Relaxed structures from a DFT study of these cases:
- rutile TiO2 with 1 Y for Ti and 1 Sb for Ti in 8 formula units; lowest arrangement found, stress-free
- anatase TiO2 with 1 Y for Ti and 1 Sb for Ti in 8 formula units; lowest arrangement found, stress-free
- α-PbO2-type TiO2 with 1 Y for Ti and 1 Sb for Ti in 8 formula units; lowest arrangement found, stress-free

They can include metastable forms, forms that only their symmetry keeps from distorting, and reference structures, such as a clean host or a free molecule. Many lattices were held, and may come from another functional. Learned potentials proposed many of the starting structures, and made any amorphous part.

A crystal, started in the rutile structure (Ti6YSbO16), loosely relaxed in PBEsol with the lattice free:
{"group": "Cm", "cell": {"a": 13.869, "b": 6.525, "c": 6.747, "beta": 118.78}, "sites": [["O", "2a", 0.1193, 0, 0.9242], ["O", "2a", 0.1204, 0, 0.3185], ["O", "2a", 0.1231, 0.5, 0.4308], ["O", "2a", 0.129, 0.5, 0.8205], ["O", "2a", 0.3703, 0, 0.1743], ["O", "2a", 0.3731, 0.5, 0.0466], ["O", "2a", 0.3732, 0.5, 0.6891], ["O", "2a", 0.3743, 0, 0.558], ["O", "4b", 0.0196, 0.2052, 0.5204], ["O", "4b", 0.2306, 0.3003, 0.2313], ["O", "4b", 0.2536, 0.1948, 0.7508], ["O", "4b", 0.4943, 0.1934, 0.9949], ["Sb", "2a", 0.2435, 0, 0.2426], ["Ti", "2a", 0.0106, 0.5, 0.5376], ["Ti", "2a", 0.114, 0.5, 0.1493], ["Ti", "2a", 0.1276, 0, 0.6099], ["Ti", "2a", 0.2517, 0.5, 0.7627], ["Ti", "2a", 0.3707, 0, 0.8894], ["Ti", "2a", 0.4914, 0.5, 0.9695], ["Y", "2a", 0.3762, 0.5, 0.3693]]}

A crystal, started in the rutile structure (Ti6YSbO16), loosely relaxed in PBEsol with the lattice free:
{"group": "Cm", "cell": {"a": 13.866, "b": 6.54, "c": 6.709, "beta": 118.58}, "sites": [["O", "2a", 0.1171, 0.5, 0.4347], ["O", "2a", 0.1198, 0.5, 0.8206], ["O", "2a", 0.1238, 0, 0.9389], ["O", "2a", 0.126, 0, 0.3338], ["O", "2a", 0.3686, 0, 0.5572], ["O", "2a", 0.3714, 0.5, 0.6979], ["O", "2a", 0.3721, 0, 0.2042], ["O", "2a", 0.376, 0.5, 0.0785], ["O", "4b", 0.0182, 0.2927, 0.0256], ["O", "4b", 0.2324, 0.2076, 0.7438], ["O", "4b", 0.251, 0.3058, 0.2561], ["O", "4b", 0.4908, 0.3043, 0.5032], ["Sb", "2a", 0.1153, 0, 0.6288], ["Ti", "2a", 0.124, 0.5, 0.1001], ["Ti", "2a", 0.2358, 0.5, 0.7172], ["Ti", "2a", 0.2467, 0, 0.2693], ["Ti", "2a", 0.3626, 0.5, 0.3397], ["Ti", "2a", 0.4905, 0, 0.4899], ["Ti", "2a", 0.493, 0.5, 0.9907], ["Y", "2a", 0.3762, 0, 0.8875]]}

A crystal, started in the rutile structure (Ti6YSbO16), relaxed in PBEsol with the lattice free:
{"group": "C2/m", "cell": {"a": 13.906, "b": 6.526, "c": 6.741, "beta": 118.49}, "sites": [["O", "4i", 0.0016, 0, 0.8234], ["O", "4i", 0.0063, 0.5, 0.6999], ["O", "4i", 0.2461, 0, 0.4342], ["O", "4i", 0.2464, 0, 0.0542], ["O", "8j", 0.1241, 0.3041, 0.1292], ["O", "8j", 0.1443, 0.2049, 0.6398], ["Sb", "2b", 0, 0.5, 0], ["Ti", "4i", 0.1214, 0, 0.1066], ["Ti", "4i", 0.1357, 0.5, 0.6644], ["Ti", "4i", 0.2478, 0, 0.7067], ["Y", "2c", 0, 0, 0.5]]}

A crystal, started in the rutile structure (Ti6YSbO16), relaxed in r2SCAN+rVV10 with the lattice free:
{"group": "C2/m", "cell": {"a": 13.918, "b": 6.522, "c": 6.706, "beta": 118.36}, "sites": [["O", "4i", 0.0016, 0, 0.8237], ["O", "4i", 0.0057, 0.5, 0.7002], ["O", "4i", 0.2463, 0, 0.4357], ["O", "4i", 0.2466, 0, 0.0529], ["O", "8j", 0.1232, 0.3045, 0.1279], ["O", "8j", 0.1443, 0.2054, 0.6405], ["Sb", "2b", 0, 0.5, 0], ["Ti", "4i", 0.1216, 0, 0.1083], ["Ti", "4i", 0.1356, 0.5, 0.6629], ["Ti", "4i", 0.2481, 0, 0.7116], ["Y", "2c", 0, 0, 0.5]]}

A crystal, started in the rutile structure (Ti6YSbO16), relaxed in LDA with the lattice free:
{"group": "C2", "cell": {"a": 13.778, "b": 6.481, "c": 6.605, "beta": 118.35}, "sites": [["O", "4c", 0.0004, 0.3774, 0.8211], ["O", "4c", 0.0033, 0.8887, 0.6938], ["O", "4c", 0.1229, 0.6808, 0.1248], ["O", "4c", 0.125, 0.0736, 0.1278], ["O", "4c", 0.136, 0.5715, 0.6337], ["O", "4c", 0.1524, 0.1619, 0.6497], ["O", "4c", 0.2473, 0.37, 0.0518], ["O", "4c", 0.2474, 0.3703, 0.4372], ["Sb", "2a", 0, 0.8803, 0], ["Ti", "4c", 0.1219, 0.3799, 0.1091], ["Ti", "4c", 0.1354, 0.8632, 0.6569], ["Ti", "4c", 0.2474, 0.378, 0.7178], ["Y", "2b", 0, 0.3299, 0.5]]}

A crystal, started in the columbite structure (Ti6YSbO16), loosely relaxed in PBEsol with the lattice free:
{"group": "C2", "cell": {"a": 9.391, "b": 11.077, "c": 4.954, "beta": 91.52}, "sites": [["O", "4c", 0.1086, 0.0578, 0.8306], ["O", "4c", 0.1137, 0.9464, 0.3213], ["O", "4c", 0.1167, 0.4443, 0.3395], ["O", "4c", 0.1254, 0.5592, 0.8587], ["O", "4c", 0.1271, 0.8075, 0.7932], ["O", "4c", 0.1305, 0.3123, 0.8395], ["O", "4c", 0.1322, 0.1946, 0.3376], ["O", "4c", 0.1622, 0.7107, 0.2894], ["Sb", "2a", 0, 0.4265, 0], ["Ti", "2a", 0, 0.9046, 0], ["Ti", "2b", 0, 0.0924, 0.5], ["Ti", "4c", 0.2314, 0.165, 0.0054], ["Ti", "4c", 0.2488, 0.8443, 0.4862], ["Y", "2b", 0, 0.6219, 0.5]]}

A crystal, started in the columbite structure (Ti6YSbO16), loosely relaxed in PBEsol with the lattice free:
{"group": "C2", "cell": {"a": 9.312, "b": 11.139, "c": 4.991, "beta": 91.32}, "sites": [["O", "4c", 0.1124, 0.4442, 0.3365], ["O", "4c", 0.1133, 0.5575, 0.8215], ["O", "4c", 0.1154, 0.0623, 0.8302], ["O", "4c", 0.125, 0.9438, 0.3669], ["O", "4c", 0.1272, 0.1859, 0.3314], ["O", "4c", 0.1328, 0.6954, 0.3052], ["O", "4c", 0.1349, 0.3059, 0.8388], ["O", "4c", 0.1547, 0.7916, 0.7932], ["Sb", "2a", 0, 0.4219, 0], ["Ti", "2b", 0, 0.0823, 0.5], ["Ti", "2b", 0, 0.6058, 0.5], ["Ti", "4c", 0.2359, 0.1628, 0.0154], ["Ti", "4c", 0.2466, 0.3353, 0.5044], ["Y", "2a", 0, 0.8951, 0]]}

A crystal, started in the columbite structure (16 O, 1 Sb, 6 Ti and 1 Y atoms), loosely relaxed in PBEsol with the lattice free:
24
Lattice="-0.0506 -0.007 4.9709 4.6991 5.6127 -0.0548 -4.6428 5.566 0.039" pbc="T T T"
O -1.078 4.928 0.333
O -1.333 2.176 0.477
O 3.538 4.908 0.456
O -1.124 7.723 0.619
Ti 2.311 3.721 1.24
Ti -0.126 1.055 1.341
Ti -2.225 3.837 1.316
Ti 0.105 6.561 1.265
O 1.159 2.165 1.934
O 1.153 4.853 2.097
O 1.322 7.723 2.144
O -3.543 4.948 2.288
O -0.843 6.047 2.769
O -1.256 3.41 2.895
O 3.584 6.248 2.926
O -1.235 8.992 2.92
Ti 0.04 4.555 3.673
Y -2.316 7.186 3.787
Ti 2.218 7.429 3.765
Sb -0.056 10.221 3.809
O 1.24 3.493 4.595
O 1.077 6.234 4.561
O 1.272 8.983 4.633
O -3.812 6.052 4.849

A crystal, started in the columbite structure (16 O, 1 Sb, 6 Ti and 1 Y atoms), loosely relaxed in PBEsol with the lattice free:
24
Lattice="0.0581 -0.0117 4.9871 4.6721 5.5628 0.0407 -4.6694 5.5606 -0.0668" pbc="T T T"
O -1.473 7.807 0.166
O 3.617 4.854 0.35
O -1.199 2.065 0.425
O -1.059 4.803 0.363
Ti 2.293 3.726 1.141
Ti 0.115 0.901 1.208
Y -0.029 6.67 1.233
Ti -2.283 3.812 1.258
O 1.288 2.063 2.028
O -3.595 4.889 2.029
O 1.11 4.803 2.084
O 1.487 7.813 2.189
O -1.193 8.911 2.703
O -1.14 3.407 2.87
O 3.707 6.093 2.91
O -1.151 6.107 3.036
Ti -2.367 7.303 3.647
Ti 0.127 4.61 3.713
Ti -0.051 10.025 3.669
Sb 2.514 7.425 3.778
O 1.218 6.114 4.429
O -3.575 6.133 4.517
O 1.251 3.424 4.552
O 1.33 8.889 4.684

A crystal, started in the columbite structure (Ti6YSbO16), relaxed in PBEsol with the lattice free:
{"group": "C2", "cell": {"a": 9.329, "b": 11.143, "c": 4.989, "beta": 91.16}, "sites": [["O", "4c", 0.1087, 0.9468, 0.3267], ["O", "4c", 0.115, 0.5661, 0.8298], ["O", "4c", 0.1177, 0.0599, 0.8309], ["O", "4c", 0.1256, 0.4472, 0.3674], ["O", "4c", 0.1267, 0.6892, 0.3327], ["O", "4c", 0.1317, 0.2016, 0.3083], ["O", "4c", 0.1338, 0.8101, 0.8387], ["O", "4c", 0.16, 0.2978, 0.7997], ["Sb", "2b", 0, 0.0885, 0.5], ["Ti", "2a", 0, 0.9066, 0], ["Ti", "2b", 0, 0.586, 0.5], ["Ti", "4c", 0.2372, 0.6636, 0.0193], ["Ti", "4c", 0.2485, 0.8368, 0.5077], ["Y", "2a", 0, 0.3983, 0]]}

A crystal, started in the columbite structure (Ti6YSbO16), loosely relaxed in r2SCAN+rVV10 with the lattice free:
{"group": "C2", "cell": {"a": 9.326, "b": 11.135, "c": 4.992, "beta": 91.15}, "sites": [["O", "4c", 0.1085, 0.9476, 0.3278], ["O", "4c", 0.1157, 0.5657, 0.8296], ["O", "4c", 0.1175, 0.0601, 0.8289], ["O", "4c", 0.1261, 0.6895, 0.3329], ["O", "4c", 0.1262, 0.4472, 0.367], ["O", "4c", 0.1307, 0.2012, 0.3082], ["O", "4c", 0.1333, 0.8101, 0.839], ["O", "4c", 0.1605, 0.2975, 0.7987], ["Sb", "2b", 0, 0.0887, 0.5], ["Ti", "2a", 0, 0.9074, 0], ["Ti", "2b", 0, 0.5858, 0.5], ["Ti", "4c", 0.2371, 0.6633, 0.0191], ["Ti", "4c", 0.2477, 0.8372, 0.5074], ["Y", "2a", 0, 0.3971, 0]]}

A crystal, started in the columbite structure (Ti6YSbO16), loosely relaxed in LDA with the lattice free:
{"group": "C2", "cell": {"a": 9.26, "b": 11.024, "c": 4.949, "beta": 91.24}, "sites": [["O", "4c", 0.1089, 0.9472, 0.3273], ["O", "4c", 0.1147, 0.5654, 0.8299], ["O", "4c", 0.1175, 0.0592, 0.8315], ["O", "4c", 0.1259, 0.4481, 0.3667], ["O", "4c", 0.1264, 0.6904, 0.3334], ["O", "4c", 0.1315, 0.2022, 0.3062], ["O", "4c", 0.1342, 0.8098, 0.8395], ["O", "4c", 0.1592, 0.2969, 0.7972], ["Sb", "2b", 0, 0.0895, 0.5], ["Ti", "2a", 0, 0.9072, 0], ["Ti", "2b", 0, 0.5851, 0.5], ["Ti", "4c", 0.2368, 0.6636, 0.0201], ["Ti", "4c", 0.2473, 0.8367, 0.5085], ["Y", "2a", 0, 0.3971, 0]]}
